Relaxed structures from a DFT study of the reaction Si2H6(g) + H* → Si2H5* + H2(g) (exchange with a surface group; the molecule's Si atom gives one of its own H atoms to the leaving group, and takes the surface's) at a surface Ge atom next to Si on H-covered Si(001)-2×1

They can include metastable forms and reference structures, such as a clean host or a free molecule. Learned potentials proposed many of the starting structures, and made any amorphous part.

A slab (GeH48Si111), relaxed in r2SCAN+rVV10 with the first 64 atoms held:
160
Lattice="15.3748 0 0 0 15.3748 0 0 0 32.5" pbc="T T F"
H 1.922 0.789 6
H 5.766 0.789 6
H 9.609 0.789 6
H 13.453 0.789 6
H 1.922 3.055 6
H 5.766 3.055 6
H 9.609 3.055 6
H 13.453 3.055 6
H 1.922 4.633 6
H 5.766 4.633 6
H 9.609 4.633 6
H 13.453 4.633 6
H 1.922 6.899 6
H 5.766 6.899 6
H 9.609 6.899 6
H 13.453 6.899 6
H 1.922 8.476 6
H 5.766 8.476 6
H 9.609 8.476 6
H 13.453 8.476 6
H 1.922 10.742 6
H 5.766 10.742 6
H 9.609 10.742 6
H 13.453 10.742 6
H 1.922 12.32 6
H 5.766 12.32 6
H 9.609 12.32 6
H 13.453 12.32 6
H 1.922 14.586 6
H 5.766 14.586 6
H 9.609 14.586 6
H 13.453 14.586 6
Si 1.922 1.922 6.968
Si 5.766 1.922 6.968
Si 9.609 1.922 6.968
Si 13.453 1.922 6.968
Si 1.922 5.766 6.968
Si 5.766 5.766 6.968
Si 9.609 5.766 6.968
Si 13.453 5.766 6.968
Si 1.922 9.609 6.968
Si 5.766 9.609 6.968
Si 9.609 9.609 6.968
Si 13.453 9.609 6.968
Si 1.922 13.453 6.968
Si 5.766 13.453 6.968
Si 9.609 13.453 6.968
Si 13.453 13.453 6.968
Si 0 1.922 8.327
Si 3.844 1.922 8.327
Si 7.687 1.922 8.327
Si 11.531 1.922 8.327
Si 0 5.766 8.327
Si 3.844 5.766 8.327
Si 7.687 5.766 8.327
Si 11.531 5.766 8.327
Si 0 9.609 8.327
Si 3.844 9.609 8.327
Si 7.687 9.609 8.327
Si 11.531 9.609 8.327
Si 0 13.453 8.327
Si 3.844 13.453 8.327
Si 7.687 13.453 8.327
Si 11.531 13.453 8.327
Si 3.876 0 9.684
Si 7.654 0 9.684
Si 11.565 0 9.683
Si 15.342 0 9.684
Si 3.876 3.843 9.683
Si 7.655 3.844 9.684
Si 11.564 3.843 9.684
Si 15.342 3.844 9.683
Si 3.877 7.687 9.685
Si 7.654 7.687 9.685
Si 11.562 7.687 9.686
Si 15.341 7.687 9.684
Si 3.876 11.531 9.683
Si 7.655 11.531 9.685
Si 11.564 11.531 9.683
Si 15.342 11.531 9.683
Si 1.922 0 10.958
Si 9.61 0 10.957
Si 1.922 3.844 10.958
Si 9.611 3.844 10.959
Si 1.921 7.687 10.958
Si 9.607 7.687 10.962
Si 1.922 11.531 10.958
Si 9.611 11.531 10.959
Si 5.765 0 11.125
Si 13.453 0 11.125
Si 5.765 3.842 11.124
Si 13.454 3.843 11.125
Si 5.766 7.687 11.128
Si 13.452 7.687 11.126
Si 5.765 11.532 11.124
Si 13.454 11.532 11.124
Si 1.922 1.922 12.274
Si 9.61 1.921 12.273
Si 1.921 5.765 12.274
Si 9.608 5.764 12.277
Si 1.921 9.609 12.273
Si 9.608 9.61 12.278
Si 1.922 13.453 12.274
Si 9.61 13.454 12.273
Si 5.765 1.921 12.527
Si 13.453 1.922 12.527
Si 5.763 5.763 12.527
Si 13.453 5.764 12.526
Si 5.763 9.612 12.527
Si 13.453 9.611 12.526
Si 5.765 13.454 12.527
Si 13.453 13.453 12.527
Si 0.109 1.922 13.767
Si 3.734 1.922 13.767
Si 7.796 1.917 13.765
Si 11.422 1.921 13.767
Si 7.793 5.744 13.764
Si 0.108 5.765 13.767
Si 3.733 5.765 13.768
Si 11.424 5.763 13.769
Si 0.108 9.61 13.767
Si 3.733 9.61 13.768
Si 7.793 9.631 13.765
Si 11.424 9.612 13.769
Si 0.109 13.453 13.767
Si 3.734 13.453 13.767
Si 7.796 13.458 13.765
Si 11.422 13.454 13.767
Si 0.717 0 14.987
Si 3.126 0 14.987
Si 8.406 0 14.986
Si 10.814 0 14.987
Si 0.717 3.843 14.987
Si 3.125 3.843 14.987
Si 8.404 3.832 14.988
Si 10.812 3.841 14.988
Si 0.716 7.687 14.986
Si 3.125 7.687 14.987
Ge 8.401 7.687 15.023
Si 10.847 7.687 14.994
Si 0.717 11.531 14.987
Si 3.125 11.531 14.987
Si 8.403 11.543 14.988
Si 10.812 11.534 14.989
H 0.182 0 16.38
H 3.661 0.001 16.381
H 7.869 -0.001 16.38
H 11.35 0 16.38
H 0.18 3.843 16.38
H 3.661 3.844 16.381
H 7.867 3.834 16.381
H 11.349 3.84 16.382
H 0.181 7.687 16.38
H 3.66 7.688 16.38
H 11.392 7.687 16.383
H 0.181 11.53 16.38
H 3.661 11.531 16.381
H 7.866 11.541 16.381
H 11.348 11.536 16.382
H 7.848 7.686 16.456

A slab (GeH54Si113), relaxed in r2SCAN+rVV10 with the first 64 atoms held:
168
Lattice="15.3748 0 0 0 15.3748 0 0 0 32.5" pbc="T T F"
H 1.922 0.789 6
H 5.766 0.789 6
H 9.609 0.789 6
H 13.453 0.789 6
H 1.922 3.055 6
H 5.766 3.055 6
H 9.609 3.055 6
H 13.453 3.055 6
H 1.922 4.633 6
H 5.766 4.633 6
H 9.609 4.633 6
H 13.453 4.633 6
H 1.922 6.899 6
H 5.766 6.899 6
H 9.609 6.899 6
H 13.453 6.899 6
H 1.922 8.476 6
H 5.766 8.476 6
H 9.609 8.476 6
H 13.453 8.476 6
H 1.922 10.742 6
H 5.766 10.742 6
H 9.609 10.742 6
H 13.453 10.742 6
H 1.922 12.32 6
H 5.766 12.32 6
H 9.609 12.32 6
H 13.453 12.32 6
H 1.922 14.586 6
H 5.766 14.586 6
H 9.609 14.586 6
H 13.453 14.586 6
Si 1.922 1.922 6.968
Si 5.766 1.922 6.968
Si 9.609 1.922 6.968
Si 13.453 1.922 6.968
Si 1.922 5.766 6.968
Si 5.766 5.766 6.968
Si 9.609 5.766 6.968
Si 13.453 5.766 6.968
Si 1.922 9.609 6.968
Si 5.766 9.609 6.968
Si 9.609 9.609 6.968
Si 13.453 9.609 6.968
Si 1.922 13.453 6.968
Si 5.766 13.453 6.968
Si 9.609 13.453 6.968
Si 13.453 13.453 6.968
Si 0 1.922 8.327
Si 3.844 1.922 8.327
Si 7.687 1.922 8.327
Si 11.531 1.922 8.327
Si 0 5.766 8.327
Si 3.844 5.766 8.327
Si 7.687 5.766 8.327
Si 11.531 5.766 8.327
Si 0 9.609 8.327
Si 3.844 9.609 8.327
Si 7.687 9.609 8.327
Si 11.531 9.609 8.327
Si 0 13.453 8.327
Si 3.844 13.453 8.327
Si 7.687 13.453 8.327
Si 11.531 13.453 8.327
Si 3.878 0 9.685
Si 7.653 0 9.685
Si 11.563 0.001 9.681
Si 15.344 0.001 9.682
Si 3.877 3.843 9.684
Si 7.655 3.844 9.685
Si 11.564 3.843 9.683
Si 15.343 3.844 9.683
Si 3.879 7.688 9.686
Si 7.653 7.688 9.686
Si 11.56 7.687 9.684
Si 15.343 7.687 9.682
Si 3.877 11.531 9.685
Si 7.654 11.531 9.686
Si 11.563 11.531 9.683
Si 15.344 11.531 9.683
Si 1.923 0 10.957
Si 9.609 0.001 10.956
Si 1.922 3.843 10.958
Si 9.611 3.844 10.958
Si 1.922 7.687 10.957
Si 9.606 7.687 10.961
Si 1.923 11.531 10.96
Si 9.61 11.531 10.961
Si 13.453 0.005 11.118
Si 5.765 3.842 11.127
Si 13.454 3.843 11.122
Si 5.766 7.691 11.134
Si 13.452 7.683 11.119
Si 5.765 11.532 11.13
Si 13.454 11.532 11.12
Si 5.765 15.371 11.131
Si 1.922 1.922 12.273
Si 9.61 1.921 12.273
Si 1.921 5.765 12.274
Si 9.608 5.764 12.277
Si 1.922 9.607 12.274
Si 9.607 9.609 12.279
Si 1.923 13.455 12.275
Si 9.609 13.456 12.273
Si 5.765 1.92 12.53
Si 13.453 1.923 12.524
Si 5.763 5.764 12.53
Si 13.453 5.763 12.523
Si 5.763 9.615 12.539
Si 13.453 9.605 12.513
Si 5.765 13.45 12.538
Si 13.453 13.459 12.514
Si 0.108 1.922 13.765
Si 3.733 1.921 13.769
Si 7.798 1.916 13.767
Si 11.423 1.922 13.764
Si 7.795 5.744 13.766
Si 0.107 5.764 13.765
Si 3.731 5.766 13.77
Si 11.425 5.762 13.767
Si 0.101 9.603 13.756
Si 3.729 9.608 13.777
Si 7.797 9.629 13.776
Si 11.432 9.605 13.759
Si 0.101 13.46 13.757
Si 3.73 13.454 13.778
Si 7.801 13.461 13.775
Si 11.43 13.46 13.756
Si 0.711 0.001 14.985
Si 3.119 0.003 14.993
Si 8.413 0.003 14.992
Si 10.82 0.001 14.985
Si 0.715 3.843 14.986
Si 3.123 3.843 14.988
Si 8.406 3.832 14.989
Si 10.814 3.841 14.987
Si 0.71 7.687 14.985
Si 3.118 7.685 14.992
Ge 8.408 7.684 15.029
Si 10.853 7.686 14.992
Si 0.684 11.531 14.97
Si 3.083 11.531 14.974
Si 8.445 11.544 14.975
Si 10.845 11.534 14.971
H 5.763 9.835 16.311
H 5.76 13.238 16.292
H 3.649 0.011 16.388
H 7.881 0.008 16.387
H 11.361 -0.001 16.377
H 0.178 3.843 16.379
H 3.658 3.843 16.382
H 7.87 3.834 16.382
H 11.352 3.84 16.38
H 0.17 7.689 16.376
H 3.648 7.68 16.388
H 11.403 7.689 16.38
H 0.155 11.53 16.366
H 3.558 11.528 16.391
H 7.968 11.545 16.391
H 11.374 11.536 16.368
H 0.171 15.373 16.377
H 7.86 7.676 16.463
Si 5.778 10.37 17.7
Si 5.749 12.719 17.687
H 4.589 9.834 18.413
H 7.002 9.864 18.375
H 4.528 13.234 18.359
H 6.941 13.264 18.389

A slab (GeH54Si113), relaxed in r2SCAN+rVV10 with the first 64 atoms held:
168
Lattice="15.3748 0 0 0 15.3748 0 0 0 32.5" pbc="T T F"
H 1.922 0.789 6
H 5.766 0.789 6
H 9.609 0.789 6
H 13.453 0.789 6
H 1.922 3.055 6
H 5.766 3.055 6
H 9.609 3.055 6
H 13.453 3.055 6
H 1.922 4.633 6
H 5.766 4.633 6
H 9.609 4.633 6
H 13.453 4.633 6
H 1.922 6.899 6
H 5.766 6.899 6
H 9.609 6.899 6
H 13.453 6.899 6
H 1.922 8.476 6
H 5.766 8.476 6
H 9.609 8.476 6
H 13.453 8.476 6
H 1.922 10.742 6
H 5.766 10.742 6
H 9.609 10.742 6
H 13.453 10.742 6
H 1.922 12.32 6
H 5.766 12.32 6
H 9.609 12.32 6
H 13.453 12.32 6
H 1.922 14.586 6
H 5.766 14.586 6
H 9.609 14.586 6
H 13.453 14.586 6
Si 1.922 1.922 6.968
Si 5.766 1.922 6.968
Si 9.609 1.922 6.968
Si 13.453 1.922 6.968
Si 1.922 5.766 6.968
Si 5.766 5.766 6.968
Si 9.609 5.766 6.968
Si 13.453 5.766 6.968
Si 1.922 9.609 6.968
Si 5.766 9.609 6.968
Si 9.609 9.609 6.968
Si 13.453 9.609 6.968
Si 1.922 13.453 6.968
Si 5.766 13.453 6.968
Si 9.609 13.453 6.968
Si 13.453 13.453 6.968
Si 0 1.922 8.327
Si 3.844 1.922 8.327
Si 7.687 1.922 8.327
Si 11.531 1.922 8.327
Si 0 5.766 8.327
Si 3.844 5.766 8.327
Si 7.687 5.766 8.327
Si 11.531 5.766 8.327
Si 0 9.609 8.327
Si 3.844 9.609 8.327
Si 7.687 9.609 8.327
Si 11.531 9.609 8.327
Si 0 13.453 8.327
Si 3.844 13.453 8.327
Si 7.687 13.453 8.327
Si 11.531 13.453 8.327
Si 3.876 0 9.683
Si 7.653 0.001 9.682
Si 11.565 0 9.683
Si 15.342 0 9.683
Si 3.876 3.843 9.683
Si 7.654 3.843 9.683
Si 11.565 3.843 9.683
Si 15.343 3.843 9.683
Si 3.877 7.688 9.685
Si 7.655 7.688 9.685
Si 11.563 7.688 9.687
Si 15.341 7.688 9.685
Si 3.876 11.531 9.684
Si 7.656 11.53 9.685
Si 11.565 11.531 9.685
Si 15.342 11.531 9.684
Si 1.921 0 10.958
Si 9.608 0.002 10.953
Si 1.922 3.843 10.958
Si 9.609 3.842 10.955
Si 1.921 7.688 10.96
Si 9.608 7.69 10.964
Si 1.921 11.53 10.96
Si 9.611 11.528 10.961
Si 5.764 0.001 11.123
Si 13.454 0 11.124
Si 5.764 3.842 11.124
Si 13.455 3.842 11.123
Si 5.767 7.687 11.127
Si 13.452 7.69 11.129
Si 5.765 11.531 11.125
Si 13.454 11.53 11.127
Si 1.922 1.922 12.274
Si 9.61 1.921 12.272
Si 1.921 5.765 12.274
Si 9.604 5.762 12.271
Si 1.92 9.609 12.278
Si 9.612 9.611 12.287
Si 1.921 13.453 12.274
Si 9.606 13.456 12.266
Si 5.765 1.921 12.526
Si 13.454 1.922 12.527
Si 5.763 5.762 12.526
Si 13.456 5.763 12.523
Si 5.765 9.61 12.528
Si 13.454 9.612 12.535
Si 5.764 13.455 12.524
Si 13.456 13.453 12.525
Si 0.109 1.921 13.768
Si 3.734 1.922 13.767
Si 7.796 1.917 13.764
Si 11.422 1.921 13.766
Si 7.792 5.743 13.763
Si 0.109 5.765 13.768
Si 3.733 5.764 13.767
Si 11.422 5.756 13.754
Si 0.109 9.609 13.778
Si 3.735 9.608 13.767
Si 7.793 9.629 13.77
Si 11.428 9.614 13.786
Si 0.11 13.452 13.77
Si 3.735 13.454 13.765
Si 7.794 13.46 13.761
Si 11.42 13.459 13.754
Si 0.718 0 14.988
Si 3.126 0 14.987
Si 8.406 0 14.985
Si 10.813 -0.001 14.983
Si 0.717 3.843 14.987
Si 3.126 3.843 14.987
Si 8.404 3.832 14.987
Si 10.812 3.842 14.985
Si 0.72 7.684 14.991
Si 3.128 7.686 14.987
Ge 8.401 7.683 15.026
Si 10.845 7.673 14.983
Si 0.726 11.533 14.99
Si 3.133 11.532 14.985
Si 8.398 11.547 14.988
Si 10.803 11.549 14.98
H 0.183 0 16.381
H 3.663 0 16.38
H 7.869 -0.001 16.378
H 0.182 3.843 16.381
H 3.661 3.843 16.381
H 7.868 3.835 16.38
H 11.351 3.848 16.377
H 11.403 7.623 16.366
H 0.19 7.676 16.386
H 3.665 7.685 16.38
H 0.206 11.541 16.389
H 3.669 11.534 16.379
H 7.865 11.551 16.383
H 11.333 11.604 16.374
H 11.352 15.368 16.376
H 7.854 7.677 16.461
H 13.354 9.611 16.481
H 9.981 9.651 17.706
Si 13.165 9.949 17.917
H 13.355 11.412 18.084
H 14.215 9.248 18.702
Si 11.044 9.318 18.69
H 10.992 7.86 18.962
H 10.752 10.043 19.955

A slab (GeH54Si113), relaxed in r2SCAN+rVV10 with the first 64 atoms held:
168
Lattice="15.3748 0 0 0 15.3748 0 0 0 32.5" pbc="T T F"
H 1.922 0.789 6
H 5.766 0.789 6
H 9.609 0.789 6
H 13.453 0.789 6
H 1.922 3.055 6
H 5.766 3.055 6
H 9.609 3.055 6
H 13.453 3.055 6
H 1.922 4.633 6
H 5.766 4.633 6
H 9.609 4.633 6
H 13.453 4.633 6
H 1.922 6.899 6
H 5.766 6.899 6
H 9.609 6.899 6
H 13.453 6.899 6
H 1.922 8.476 6
H 5.766 8.476 6
H 9.609 8.476 6
H 13.453 8.476 6
H 1.922 10.742 6
H 5.766 10.742 6
H 9.609 10.742 6
H 13.453 10.742 6
H 1.922 12.32 6
H 5.766 12.32 6
H 9.609 12.32 6
H 13.453 12.32 6
H 1.922 14.586 6
H 5.766 14.586 6
H 9.609 14.586 6
H 13.453 14.586 6
Si 1.922 1.922 6.968
Si 5.766 1.922 6.968
Si 9.609 1.922 6.968
Si 13.453 1.922 6.968
Si 1.922 5.766 6.968
Si 5.766 5.766 6.968
Si 9.609 5.766 6.968
Si 13.453 5.766 6.968
Si 1.922 9.609 6.968
Si 5.766 9.609 6.968
Si 9.609 9.609 6.968
Si 13.453 9.609 6.968
Si 1.922 13.453 6.968
Si 5.766 13.453 6.968
Si 9.609 13.453 6.968
Si 13.453 13.453 6.968
Si 0 1.922 8.327
Si 3.844 1.922 8.327
Si 7.687 1.922 8.327
Si 11.531 1.922 8.327
Si 0 5.766 8.327
Si 3.844 5.766 8.327
Si 7.687 5.766 8.327
Si 11.531 5.766 8.327
Si 0 9.609 8.327
Si 3.844 9.609 8.327
Si 7.687 9.609 8.327
Si 11.531 9.609 8.327
Si 0 13.453 8.327
Si 3.844 13.453 8.327
Si 7.687 13.453 8.327
Si 11.531 13.453 8.327
Si 3.876 0 9.684
Si 7.654 0 9.684
Si 11.565 0 9.683
Si 15.342 0 9.684
Si 3.876 3.843 9.683
Si 7.655 3.844 9.684
Si 11.565 3.843 9.683
Si 15.343 3.843 9.683
Si 3.877 7.687 9.685
Si 7.655 7.688 9.685
Si 11.562 7.687 9.686
Si 15.341 7.687 9.684
Si 3.876 11.532 9.683
Si 7.655 11.531 9.684
Si 11.565 11.531 9.683
Si 15.342 11.531 9.683
Si 1.922 0 10.958
Si 9.61 0 10.956
Si 1.922 3.843 10.958
Si 9.611 3.843 10.957
Si 1.921 7.687 10.958
Si 9.607 7.688 10.963
Si 1.922 11.531 10.958
Si 9.611 11.532 10.957
Si 5.765 0 11.125
Si 13.453 0 11.126
Si 5.764 3.842 11.124
Si 13.454 3.842 11.124
Si 5.767 7.688 11.128
Si 13.452 7.687 11.127
Si 5.765 11.533 11.124
Si 13.454 11.532 11.124
Si 1.922 1.922 12.274
Si 9.61 1.921 12.273
Si 1.921 5.765 12.274
Si 9.608 5.762 12.276
Si 1.921 9.609 12.274
Si 9.608 9.613 12.277
Si 1.922 13.453 12.274
Si 9.609 13.454 12.272
Si 5.765 1.921 12.527
Si 13.453 1.922 12.527
Si 5.763 5.762 12.527
Si 13.453 5.763 12.526
Si 5.763 9.613 12.527
Si 13.453 9.612 12.527
Si 5.765 13.454 12.527
Si 13.453 13.453 12.527
Si 0.109 1.922 13.767
Si 3.734 1.922 13.768
Si 7.797 1.917 13.765
Si 11.422 1.922 13.767
Si 7.793 5.74 13.763
Si 0.108 5.765 13.768
Si 3.733 5.765 13.768
Si 11.423 5.759 13.767
Si 0.109 9.61 13.768
Si 3.733 9.61 13.768
Si 7.793 9.635 13.764
Si 11.424 9.615 13.77
Si 0.109 13.453 13.767
Si 3.734 13.453 13.768
Si 7.797 13.457 13.765
Si 11.421 13.453 13.766
Si 0.717 0 14.987
Si 3.126 0 14.987
Si 8.406 0 14.986
Si 10.814 0 14.986
Si 0.717 3.843 14.987
Si 3.125 3.843 14.988
Si 8.404 3.831 14.992
Si 10.813 3.84 14.993
Si 0.717 7.687 14.987
Si 3.125 7.687 14.987
Ge 8.399 7.687 15.015
Si 10.848 7.686 14.986
Si 0.717 11.531 14.987
Si 3.125 11.532 14.988
Si 8.404 11.544 14.993
Si 10.813 11.536 14.992
H 0.182 0 16.38
H 3.661 0 16.381
H 7.869 0 16.379
H 11.35 -0.001 16.379
H 0.181 3.843 16.381
H 3.661 3.844 16.381
H 7.86 3.829 16.383
H 11.355 3.836 16.384
H 0.181 7.687 16.38
H 3.661 7.688 16.381
H 7.823 7.685 16.439
H 11.416 7.684 16.366
H 0.181 11.531 16.381
H 3.661 11.532 16.381
H 7.861 11.546 16.384
H 11.357 11.546 16.382
H 9.758 9.547 17.58
H 9.542 5.863 17.68
Si 9.324 8.851 18.818
Si 10.04 6.624 18.856
H 11.523 6.553 18.871
H 7.843 8.926 18.906
H 9.901 9.569 19.984
H 9.526 5.969 20.087

A slab (GeH52Si113), relaxed in r2SCAN+rVV10 with the first 64 atoms held:
166
Lattice="15.3748 0 0 0 15.3748 0 0 0 32.5" pbc="T T F"
H 1.922 0.789 6
H 5.766 0.789 6
H 9.609 0.789 6
H 13.453 0.789 6
H 1.922 3.055 6
H 5.766 3.055 6
H 9.609 3.055 6
H 13.453 3.055 6
H 1.922 4.633 6
H 5.766 4.633 6
H 9.609 4.633 6
H 13.453 4.633 6
H 1.922 6.899 6
H 5.766 6.899 6
H 9.609 6.899 6
H 13.453 6.899 6
H 1.922 8.476 6
H 5.766 8.476 6
H 9.609 8.476 6
H 13.453 8.476 6
H 1.922 10.742 6
H 5.766 10.742 6
H 9.609 10.742 6
H 13.453 10.742 6
H 1.922 12.32 6
H 5.766 12.32 6
H 9.609 12.32 6
H 13.453 12.32 6
H 1.922 14.586 6
H 5.766 14.586 6
H 9.609 14.586 6
H 13.453 14.586 6
Si 1.922 1.922 6.968
Si 5.766 1.922 6.968
Si 9.609 1.922 6.968
Si 13.453 1.922 6.968
Si 1.922 5.766 6.968
Si 5.766 5.766 6.968
Si 9.609 5.766 6.968
Si 13.453 5.766 6.968
Si 1.922 9.609 6.968
Si 5.766 9.609 6.968
Si 9.609 9.609 6.968
Si 13.453 9.609 6.968
Si 1.922 13.453 6.968
Si 5.766 13.453 6.968
Si 9.609 13.453 6.968
Si 13.453 13.453 6.968
Si 0 1.922 8.327
Si 3.844 1.922 8.327
Si 7.687 1.922 8.327
Si 11.531 1.922 8.327
Si 0 5.766 8.327
Si 3.844 5.766 8.327
Si 7.687 5.766 8.327
Si 11.531 5.766 8.327
Si 0 9.609 8.327
Si 3.844 9.609 8.327
Si 7.687 9.609 8.327
Si 11.531 9.609 8.327
Si 0 13.453 8.327
Si 3.844 13.453 8.327
Si 7.687 13.453 8.327
Si 11.531 13.453 8.327
Si 3.876 0 9.683
Si 7.654 0 9.684
Si 11.564 0 9.682
Si 15.342 0.001 9.683
Si 3.876 3.843 9.683
Si 7.656 3.844 9.684
Si 11.568 3.842 9.681
Si 15.343 3.844 9.684
Si 3.877 7.688 9.685
Si 7.653 7.688 9.685
Si 11.563 7.688 9.684
Si 15.343 7.688 9.685
Si 3.876 11.531 9.685
Si 7.655 11.53 9.686
Si 11.562 11.53 9.685
Si 15.341 11.531 9.685
Si 1.921 0.002 10.957
Si 9.61 -0.001 10.955
Si 1.923 3.845 10.959
Si 9.615 3.839 10.952
Si 1.923 7.69 10.961
Si 9.608 7.688 10.959
Si 1.921 11.531 10.96
Si 9.609 11.527 10.962
Si 5.764 0 11.125
Si 13.452 0.002 11.123
Si 5.765 3.842 11.123
Si 13.454 3.844 11.126
Si 5.765 7.691 11.129
Si 13.452 7.687 11.126
Si 5.764 11.531 11.127
Si 13.451 11.53 11.125
Si 1.922 1.923 12.274
Si 9.61 1.92 12.272
Si 1.924 5.767 12.276
Si 9.618 5.76 12.263
Si 1.923 9.611 12.28
Si 9.603 9.605 12.284
Si 1.919 13.455 12.272
Si 9.609 13.453 12.271
Si 5.764 1.921 12.526
Si 13.453 1.922 12.527
Si 5.764 5.764 12.523
Si 13.453 5.765 12.528
Si 5.761 9.613 12.536
Si 13.449 9.607 12.527
Si 5.762 13.453 12.527
Si 13.451 13.456 12.522
Si 7.804 5.746 13.738
Si 0.109 1.924 13.767
Si 3.734 1.923 13.768
Si 7.796 1.918 13.764
Si 11.422 1.921 13.767
Si 0.11 5.766 13.768
Si 3.737 5.767 13.771
Si 11.421 5.763 13.769
Si 0.104 9.609 13.767
Si 3.732 9.615 13.782
Si 7.79 9.622 13.776
Si 11.42 9.607 13.773
Si 0.104 13.457 13.762
Si 3.73 13.456 13.766
Si 7.796 13.459 13.762
Si 11.422 13.455 13.764
Si 0.715 0.001 14.986
Si 3.124 0.002 14.987
Si 8.405 0 14.986
Si 10.813 0 14.986
Si 0.718 3.845 14.988
Si 3.127 3.845 14.989
Si 8.402 3.839 14.978
Si 10.809 3.841 14.986
Si 0.714 7.688 14.988
Si 3.123 7.687 14.991
Ge 8.382 7.672 15.047
Si 10.834 7.684 15.001
Si 0.703 11.535 14.982
Si 3.108 11.542 14.991
Si 8.411 11.545 14.982
Si 10.817 11.535 14.984
H 0.179 0 16.379
H 3.659 0 16.381
H 7.868 -0.001 16.379
H 11.349 -0.001 16.38
H 0.182 3.844 16.381
H 3.662 3.844 16.383
H 7.863 3.848 16.371
H 11.342 3.842 16.381
H 0.179 7.687 16.382
H 3.652 7.678 16.389
H 11.381 7.68 16.389
H 0.168 11.537 16.375
H 11.349 11.539 16.38
H 3.618 11.564 16.392
H 7.893 11.563 16.381
H 5.564 9.953 16.525
H 6.369 6.284 17.021
Si 7.317 7.424 17.17
Si 6.106 9.333 17.763
H 8.305 7.057 18.22
H 6.973 10.322 18.451
H 4.969 8.989 18.656
